Relaxed crystal structures

Bi3Zn2Ta3O14 (R-3m), relaxed in HSE06:
{"group": "R-3m", "cell": {"a": 7.486, "c": 17.437}, "sites": [["Bi", "9d", 0.5, 0, 0.5], ["Zn", "3a", 0, 0, 0], ["Zn", "3b", 0, 0, 0.5], ["Ta", "9e", 0.5, 0, 0], ["O", "6c", 0, 0, 0.1073], ["O", "18h", 0.1272, 0.8728, 0.6834], ["O", "18h", 0.1486, 0.8514, 0.4451]]}

Zn2SiO4 (I-42d), relaxed in HSE06:
{"group": "I-42d", "cell": {"a": 7.03, "c": 6.472}, "sites": [["Zn", "8d", 0.1563, 0.25, 0.125], ["Si", "4b", 0, 0, 0.5], ["O", "16e", 0.3081, 0.4847, 0.1422]]}

LiZn2AlO4 (Pmn21), relaxed in HSE06:
{"group": "Pmn2_1", "cell": {"a": 6.39, "b": 5.432, "c": 5.069}, "sites": [["Zn", "4b", 0.2479, 0.328, 0.995], ["Li", "2a", 0.5, 0.8378, 0.9929], ["Al", "2a", 0, 0.8298, -0.0029], ["O", "4b", 0.2283, 0.6767, 0.8856], ["O", "2a", 0, 0.1378, 0.8858], ["O", "2a", 0.5, 0.176, 0.8459]]}

SrZnO2 (Pnma), relaxed in HSEsol:
{"group": "Pnma", "cell": {"a": 5.772, "b": 3.301, "c": 11.208}, "sites": [["Sr", "4c", 0.6868, 0.75, 0.3683], ["Zn", "4c", 0.2026, 0.25, 0.3696], ["O", "4c", 0.9466, 0.25, 0.2588], ["O", "4c", 0.2623, 0.75, 0.4595]]}
